Relaxed surfaces of Te4Be2SbAl2Cs (P-421m)

Miller indices refer to the conventional cell with roughly a = 5.8 Å, c = 33.0 Å. A slab's termination, or an adsorbate's site, needn't be the most stable one. Unless it was free, the lattice is the bulk crystal's, which may come from another functional.

A (001) slab (8 Al, 8 Be, 4 Cs, 4 Sb and 16 Te atoms), relaxed in r2SCAN+rVV10 with the first 30 atoms held:
40
Lattice="5.807 0 0 0 5.807 0 0 0 49.2743" pbc="T T F"
Sb 2.904 0 13.758
Sb 0 2.904 13.757
Al 4.356 1.452 15.342
Al 1.451 4.355 15.342
Te 0 0 16.934
Te 2.904 2.904 16.934
Cs 2.904 0 19.306
Cs 0 2.904 19.326
Te 0 0 21.699
Te 2.904 2.904 21.699
Al 1.502 1.402 23.287
Al 4.305 4.405 23.287
Sb 2.904 0 24.935
Te 0 2.904 24.863
Be 4.345 1.442 26.205
Be 1.462 4.365 26.205
Te 0 0 27.54
Te 2.904 2.904 27.54
Be 1.46 1.443 28.868
Be 4.347 4.364 28.868
Te 2.904 0 30.208
Te 0 2.904 30.182
Be 4.364 1.46 31.522
Be 1.443 4.347 31.522
Te 0 0 32.85
Te 2.904 2.904 32.85
Be 1.442 1.462 34.185
Be 4.365 4.345 34.185
Te 2.904 0 35.527
Sb 0 2.904 35.456
Cs 2.904 0 8.407
Te 0 0 10.518
Te 2.904 2.904 10.518
Al 1.442 1.462 12.136
Al 4.365 4.345 12.136
Al 4.397 1.494 37.142
Al 1.41 4.313 37.142
Te 0 0 38.757
Te 2.904 2.904 38.757
Cs 0 2.904 40.881

A (106) slab (24 Al, 24 Be, 12 Cs, 12 Sb and 48 Te atoms), relaxed in r2SCAN+rVV10 with the first 40 atoms held:
120
Lattice="5.807 0 0 0 47.9033 0 0 0 26.9781" pbc="T T F"
Te 2.904 2.765 12.175
Al 1.451 4.913 12.337
Te 2.904 18.842 12.291
Sb 2.904 38.842 12.334
Te 2.904 34.942 12.432
Be 1.462 36.922 12.399
Cs 2.904 46.929 12.443
Sb 2.904 7.056 12.492
Al 1.402 20.951 12.484
Be 1.443 29.036 12.53
Te 2.904 30.999 12.483
Be 1.46 32.969 12.467
Al 1.452 9.199 12.649
Cs 2.904 15.101 12.557
Te 2.904 23.125 12.6
Be 1.442 25.11 12.573
Te 2.904 27.074 12.554
Al 1.502 40.993 12.571
Te 2.904 43.175 12.695
Te 2.904 11.348 12.81
Te 0 0.653 14.168
Al 4.356 2.802 14.329
Te 0 16.73 14.284
Al 4.405 18.912 14.408
Be 4.347 30.869 14.448
Te 0 32.831 14.424
Be 4.345 34.795 14.405
Te 0 36.78 14.379
Cs 0 44.803 14.421
Sb 0 4.945 14.486
Cs 0 12.976 14.536
Te 0 24.962 14.547
Be 4.364 26.936 14.511
Te 0 28.906 14.495
Al 4.305 38.954 14.494
Al 4.355 7.088 14.641
Sb 0 21.063 14.644
Be 4.365 22.983 14.579
Te 0 41.063 14.687
Te 0 9.236 14.803
Te 3.153 7.296 7.958
Sb 3.143 11.595 7.985
Te 3.209 23.2 8.017
Sb 2.928 43.038 8.01
Cs 2.95 3.503 8.127
Cs 3.005 19.508 8.172
Te 3.122 27.345 8.33
Te 2.975 35.049 8.343
Te 2.949 39.032 8.309
Te 2.643 15.878 8.448
Te 2.988 31.136 8.405
Te 2.646 47.556 8.366
Al 1.934 9.424 8.708
Be 1.815 41.084 8.85
Al 1.785 45.249 8.823
Al 1.753 13.6 8.91
Al 1.884 25.17 8.895
Be 1.826 29.197 9.038
Be 1.826 33.105 9.005
Be 1.84 37.045 8.955
Te 0.102 4.943 10.074
Te 0.153 20.951 10.167
Cs 5.652 1.076 10.271
Al 4.394 7.065 10.264
Al 4.433 23.024 10.339
Al 4.152 43.182 10.334
Cs 5.657 17.186 10.44
Be 4.325 35.018 10.392
Te 5.775 36.986 10.427
Be 4.319 38.98 10.358
Te 5.754 40.999 10.377
Sb 5.804 9.283 10.453
Al 4.198 11.398 10.467
Be 4.343 27.139 10.513
Te 5.796 29.107 10.538
Be 4.34 31.073 10.461
Te 5.782 33.044 10.494
Sb 5.8 25.217 10.63
Te 5.699 45.274 10.614
Te 5.719 13.53 10.72
Sb 2.897 34.688 16.348
Te 2.816 46.375 16.258
Te 2.796 14.631 16.365
Te 2.892 30.798 16.44
Al 1.295 0.604 16.511
Sb 2.9 2.719 16.525
Te 2.878 26.861 16.484
Be 1.437 28.832 16.517
Be 1.44 32.766 16.465
Cs 2.754 42.718 16.538
Al 1.249 16.723 16.644
Te 2.85 18.906 16.602
Be 1.416 20.925 16.62
Te 2.871 22.919 16.551
Be 1.421 24.887 16.586
Al 1.53 36.881 16.639
Al 1.491 4.937 16.714
Cs 2.748 10.925 16.707
Te 3.056 38.954 16.811
Te 3.006 7.059 16.905
Be 4.729 30.707 17.941
Be 4.743 22.859 18.023
Be 4.729 26.8 17.973
Be 4.719 18.821 18.128
Al 4.787 34.735 18.083
Al 4.657 46.305 18.068
Al 4.689 14.656 18.155
Al 4.838 2.578 18.27
Te 5.546 44.026 18.53
Te 5.55 12.348 18.612
Te 0.072 24.855 18.635
Te 0.085 28.769 18.573
Te 0.219 32.56 18.649
Te 0.046 20.873 18.669
Cs 0.101 40.397 18.806
Cs 0.047 8.498 18.851
Sb 0.239 0.407 18.993
Te 0.25 4.706 19.02
Sb 0.024 16.867 18.968
Te 0.305 36.704 18.961

A (111) slab (24 Al, 24 Be, 12 Cs, 12 Sb and 48 Te atoms), relaxed in r2SCAN+rVV10 with the first 45 atoms held:
120
Lattice="8.2124 0 0 4.1062 33.13 0 0 0 28.4756" pbc="T T F"
Al 6.159 5.32 12.01
Te 4.106 6.904 12.137
Te 8.212 6.904 12.137
Al 4.177 24.494 12.265
Al 8.142 24.494 12.265
Sb 6.159 26.129 12.469
Te 10.266 26.058 12.46
Te 4.106 11.632 12.727
Te 8.212 11.632 12.727
Be 4.118 30.032 12.956
Be 8.201 30.032 12.956
Te 10.266 31.336 13.119
Te 6.159 31.362 13.122
Al 2.053 16.356 13.317
Al 6.159 16.356 13.318
Te 4.106 17.935 13.514
Te 8.212 17.935 13.514
Be 4.121 2.178 13.615
Be 8.198 2.178 13.615
Sb 6.159 3.439 13.773
Te 2.053 3.51 13.782
Te 4.106 22.664 14.105
Te 8.212 22.664 14.105
Cs 2.053 9.004 14.468
Cs 6.159 9.024 14.47
Be 6.159 27.137 14.649
Be 10.266 27.133 14.678
Te 4.106 28.459 14.829
Te 8.212 28.459 14.829
Al 4.106 12.957 14.962
Al 8.213 12.957 14.962
Sb 2.053 14.53 15.158
Sb 6.159 14.529 15.158
Be 6.159 32.41 15.334
Be 10.266 32.412 15.311
Te 4.106 0.599 15.487
Te 8.212 0.599 15.487
Cs 10.266 20.035 15.846
Cs 6.159 20.054 15.848
Al 6.159 4.828 15.944
Al 2.053 4.811 16.085
Te 4.106 6.395 16.211
Te 8.212 6.395 16.211
Al 4.035 23.985 16.339
Al 8.283 23.985 16.339
Sb 10.266 26.939 8.028
Te 6.159 26.754 8.22
Te 4.004 12.114 8.474
Te 8.315 12.114 8.474
Te 4.109 18.213 8.59
Te 8.21 18.213 8.59
Al 3.983 25.427 8.762
Al 8.335 25.427 8.762
Te 6.159 31.984 8.933
Te 10.266 32.015 8.944
Cs 2.053 8.662 9.13
Sb 2.053 4.226 9.326
Al 6.159 16.861 9.373
Al 10.266 16.865 9.358
Be 4.098 30.883 9.421
Be 8.221 30.883 9.421
Te 6.159 4.214 9.575
Te 4.101 23.211 9.949
Te 8.218 23.211 9.949
Be 4.057 3.114 10.034
Be 8.262 3.114 10.034
Cs 6.159 9.525 10.159
Be 10.266 27.605 10.475
Be 6.159 27.636 10.578
Al 4.088 13.28 10.695
Al 8.231 13.28 10.695
Te 4.098 28.945 10.784
Te 8.22 28.945 10.784
Sb 2.053 14.941 11.065
Sb 6.159 14.914 11.055
Be 6.159 32.94 11.207
Be 10.266 32.945 11.232
Te 4.097 1.145 11.425
Te 8.222 1.145 11.425
Cs 6.159 20.528 11.466
Cs 10.266 20.545 11.484
Al 2.053 5.291 11.69
Te 6.159 25.557 16.502
Sb 10.266 25.61 16.497
Te 4.12 11.102 16.899
Te 8.198 11.102 16.899
Be 4.102 29.486 17.07
Be 8.216 29.486 17.07
Te 6.159 30.826 17.16
Te 10.266 30.83 17.153
Al 2.053 15.712 17.609
Al 6.159 15.719 17.602
Be 4.12 1.669 17.729
Be 8.198 1.669 17.729
Sb 2.053 2.938 17.89
Te 6.159 3.063 17.945
Te 4.104 17.358 17.871
Te 8.215 17.358 17.871
Te 4.127 22.234 18.209
Te 8.192 22.234 18.209
Be 6.159 27.07 18.349
Be 10.266 27.046 18.351
Al 4.112 12.975 18.65
Al 8.207 12.975 18.65
Cs 6.159 8.061 18.94
Cs 2.053 8.432 18.876
Be 10.266 32.337 18.97
Be 6.159 32.371 18.955
Te 4.113 28.056 19.071
Te 8.205 28.056 19.071
Te 4.121 0.195 19.714
Te 8.198 0.195 19.714
Sb 2.053 14.075 19.756
Sb 6.159 14.095 19.756
Al 2.053 4.512 19.93
Cs 6.159 19.879 20.003
Cs 10.266 19.92 19.988
Al 6.159 3.953 20.519
Te 4.084 5.553 21.016
Te 8.234 5.553 21.016

A (111) slab (24 Al, 24 Be, 12 Cs, 12 Sb and 48 Te atoms), relaxed in r2SCAN+rVV10 with the first 45 atoms held:
120
Lattice="8.2124 0 0 4.1062 33.13 0 0 0 28.4756" pbc="T T F"
Al 6.159 5.32 12.01
Te 4.106 6.904 12.137
Te 8.212 6.904 12.137
Al 4.177 24.494 12.265
Al 8.142 24.494 12.265
Sb 6.159 26.129 12.469
Te 10.266 26.058 12.46
Te 4.106 11.632 12.727
Te 8.212 11.632 12.727
Be 4.118 30.032 12.956
Be 8.201 30.032 12.956
Te 10.266 31.336 13.119
Te 6.159 31.362 13.122
Al 2.053 16.356 13.317
Al 6.159 16.356 13.318
Te 4.106 17.935 13.514
Te 8.212 17.935 13.514
Be 4.121 2.178 13.615
Be 8.198 2.178 13.615
Sb 6.159 3.439 13.773
Te 2.053 3.51 13.782
Te 4.106 22.664 14.105
Te 8.212 22.664 14.105
Cs 2.053 9.004 14.468
Cs 6.159 9.024 14.47
Be 6.159 27.137 14.649
Be 10.266 27.133 14.678
Te 4.106 28.459 14.829
Te 8.212 28.459 14.829
Al 4.106 12.957 14.962
Al 8.213 12.957 14.962
Sb 2.053 14.53 15.158
Sb 6.159 14.529 15.158
Be 6.159 32.41 15.334
Be 10.266 32.412 15.311
Te 4.106 0.599 15.487
Te 8.212 0.599 15.487
Cs 10.266 20.035 15.846
Cs 6.159 20.054 15.848
Al 6.159 4.828 15.944
Al 2.053 4.811 16.085
Te 4.106 6.395 16.211
Te 8.212 6.395 16.211
Al 4.035 23.985 16.339
Al 8.283 23.985 16.339
Sb 10.266 26.945 8.027
Te 6.159 26.743 8.218
Te 3.997 12.107 8.475
Te 8.322 12.107 8.475
Te 4.109 18.216 8.598
Te 8.21 18.216 8.598
Al 3.976 25.425 8.766
Al 8.343 25.425 8.766
Te 6.159 31.986 8.929
Te 10.266 32.017 8.94
Cs 2.053 8.729 9.186
Sb 2.053 4.228 9.323
Al 6.159 16.853 9.37
Al 10.266 16.866 9.371
Be 4.098 30.884 9.419
Be 8.221 30.884 9.419
Te 6.159 4.215 9.573
Be 4.055 3.116 10.036
Be 8.263 3.116 10.036
Te 4.102 23.209 9.952
Te 8.216 23.209 9.952
Cs 6.159 9.527 10.136
Be 10.266 27.607 10.476
Be 6.159 27.633 10.574
Al 4.087 13.277 10.687
Al 8.232 13.277 10.687
Te 4.099 28.946 10.782
Te 8.219 28.946 10.782
Sb 2.053 14.937 11.071
Sb 6.159 14.91 11.057
Be 6.159 32.939 11.205
Be 10.266 32.945 11.23
Te 4.097 1.146 11.425
Te 8.222 1.146 11.425
Cs 6.159 20.515 11.453
Cs 10.266 20.538 11.477
Al 2.053 5.294 11.686
Te 6.159 25.556 16.503
Sb 10.266 25.612 16.501
Te 4.118 11.101 16.902
Te 8.201 11.101 16.902
Be 4.102 29.484 17.072
Be 8.216 29.484 17.072
Te 6.159 30.826 17.161
Te 10.266 30.83 17.153
Al 2.053 15.713 17.608
Al 6.159 15.721 17.602
Be 4.119 1.664 17.732
Be 8.199 1.664 17.732
Sb 2.053 2.942 17.902
Te 6.159 3.059 17.938
Te 4.103 17.362 17.871
Te 8.216 17.362 17.871
Te 4.128 22.237 18.217
Te 8.191 22.237 18.217
Be 10.266 27.047 18.356
Be 6.159 27.069 18.351
Al 4.113 12.979 18.647
Al 8.205 12.979 18.647
Cs 6.159 8.111 18.912
Cs 2.053 8.421 18.881
Be 10.266 32.334 18.972
Be 6.159 32.367 18.958
Te 4.114 28.057 19.076
Te 8.205 28.057 19.076
Te 4.121 0.192 19.72
Te 8.197 0.192 19.72
Sb 2.053 14.079 19.758
Sb 6.159 14.1 19.759
Al 2.053 4.502 19.957
Cs 6.159 19.859 20.006
Cs 10.266 19.905 19.994
Al 6.159 3.961 20.501
Te 4.099 5.593 20.994
Te 8.219 5.593 20.994

A (100) slab (16 Al, 16 Be, 8 Cs, 8 Sb and 32 Te atoms), relaxed in r2SCAN+rVV10 with the first 32 atoms held:
80
Lattice="5.807 0 0 0 32.8746 0 0 0 28.0143" pbc="T T F"
Te 0 0.013 12.555
Te 2.904 2.655 12.555
Te 0 5.332 12.555
Te 2.904 8.496 12.555
Cs 0 10.869 12.555
Te 2.904 13.261 12.555
Sb 0 16.438 12.555
Te 2.904 19.613 12.555
Cs 0 21.985 12.555
Te 2.904 24.379 12.555
Sb 0 27.614 12.555
Te 2.904 30.219 12.555
Be 1.46 1.327 14.016
Be 4.345 3.99 14.017
Al 4.356 14.853 14.007
Al 1.452 18.021 14.008
Al 4.405 25.966 13.957
Be 1.442 28.885 13.997
Be 4.364 31.548 13.999
Al 1.502 6.909 14.057
Te 0 2.655 15.459
Sb 2.904 5.26 15.459
Te 0 8.496 15.459
Cs 2.904 10.889 15.459
Te 0 13.261 15.459
Sb 2.904 16.437 15.459
Te 0 19.613 15.459
Cs 2.904 22.005 15.459
Te 0 24.379 15.459
Te 2.904 27.542 15.459
Te 0 30.219 15.459
Te 2.904 32.861 15.459
Cs 3.006 11.511 8.396
Cs 3.032 22.509 8.387
Sb 2.847 16.486 9.271
Sb 2.741 5.406 9.362
Be 1.387 1.338 9.547
Te 5.458 8.728 9.488
Te 0.084 13.326 9.492
Te 5.521 19.777 9.511
Te 0.118 24.314 9.506
Te 3.055 27.379 9.536
Te 5.592 2.875 9.626
Te 5.718 30.244 9.593
Te 3.015 32.708 9.604
Be 1.148 28.454 10.245
Al 1.529 7.357 10.476
Al 1.448 18.239 10.576
Al 4.291 6.804 10.903
Al 1.528 14.835 10.909
Al 4.291 17.899 10.916
Be 1.502 4.031 11.047
Al 1.439 25.854 10.98
Be 4.327 1.311 11.102
Be 4.297 28.868 11.066
Be 1.397 31.498 11.095
Be 4.3 1.376 16.92
Be 1.393 4.006 16.949
Be 1.424 31.563 16.912
Al 4.343 7.021 17.035
Be 4.406 28.844 16.967
Al 1.387 14.976 17.099
Al 4.431 18.04 17.106
Al 1.388 26.071 17.112
Al 4.352 14.636 17.439
Al 4.433 25.518 17.538
Be 4.052 4.42 17.77
Te 0.111 0.166 18.41
Te 2.814 2.631 18.422
Te 2.689 30 18.389
Te 0.152 5.496 18.479
Te 3.021 8.56 18.509
Te 2.617 13.098 18.503
Te 2.987 19.549 18.522
Te 2.555 24.147 18.526
Be 4.291 31.537 18.468
Sb 5.751 16.389 18.743
Sb 5.645 27.468 18.652
Cs 0.128 10.366 19.627
Cs 0.103 21.364 19.618

A (001) slab (16 Al, 16 Be, 8 Cs, 8 Sb and 32 Te atoms), relaxed in r2SCAN+rVV10 with the first 42 atoms held:
80
Lattice="5.807 0 0 0 5.807 0 0 0 82.1489" pbc="T T F"
Sb 2.904 0 24.935
Te 0 2.904 24.863
Be 4.345 1.442 26.205
Be 1.462 4.365 26.205
Te 0 0 27.54
Te 2.904 2.904 27.54
Be 1.46 1.443 28.868
Be 4.347 4.364 28.868
Te 2.904 0 30.208
Te 0 2.904 30.182
Be 4.364 1.46 31.522
Be 1.443 4.347 31.522
Te 0 0 32.85
Te 2.904 2.904 32.85
Be 1.442 1.462 34.185
Be 4.365 4.345 34.185
Te 2.904 0 35.527
Sb 0 2.904 35.456
Al 4.405 1.502 37.104
Al 1.402 4.305 37.104
Te 0 0 38.691
Te 2.904 2.904 38.691
Cs 2.904 0 41.065
Cs 0 2.904 41.084
Te 0 0 43.456
Te 2.904 2.904 43.456
Al 1.452 1.451 45.048
Al 4.355 4.356 45.048
Sb 2.904 0 46.633
Sb 0 2.904 46.632
Al 4.356 1.452 48.216
Al 1.451 4.355 48.216
Te 0 0 49.809
Te 2.904 2.904 49.809
Cs 2.904 0 52.181
Cs 0 2.904 52.2
Te 0 0 54.574
Te 2.904 2.904 54.574
Al 1.502 1.402 56.161
Al 4.305 4.405 56.161
Te 0 2.904 57.737
Sb 2.904 0 57.809
Cs 2.904 0 8.105
Te 0 0 10.217
Te 2.904 2.904 10.217
Al 1.428 1.475 11.835
Al 4.379 4.332 11.835
Sb 2.904 0 13.424
Sb 0 2.904 13.483
Al 4.341 1.438 15.071
Al 1.466 4.369 15.071
Te 0 0 16.691
Te 2.904 2.904 16.691
Cs 2.904 0 19.153
Cs 0 2.904 19.168
Te 0 0 21.633
Te 2.904 2.904 21.633
Al 1.505 1.398 23.248
Al 4.302 4.409 23.248
Be 4.339 1.436 59.133
Be 1.468 4.371 59.133
Te 0 0 60.513
Te 2.904 2.904 60.513
Be 1.459 1.445 61.889
Be 4.348 4.362 61.889
Te 2.904 0 63.274
Te 0 2.904 63.254
Be 4.361 1.458 64.639
Be 1.446 4.35 64.639
Te 0 0 66.015
Te 2.904 2.904 66.015
Be 1.427 1.476 67.395
Be 4.38 4.331 67.395
Sb 0 2.904 68.741
Te 2.904 0 68.76
Al 4.385 1.481 70.397
Al 1.422 4.326 70.397
Te 0 0 72.012
Te 2.904 2.904 72.012
Cs 0 2.904 74.135
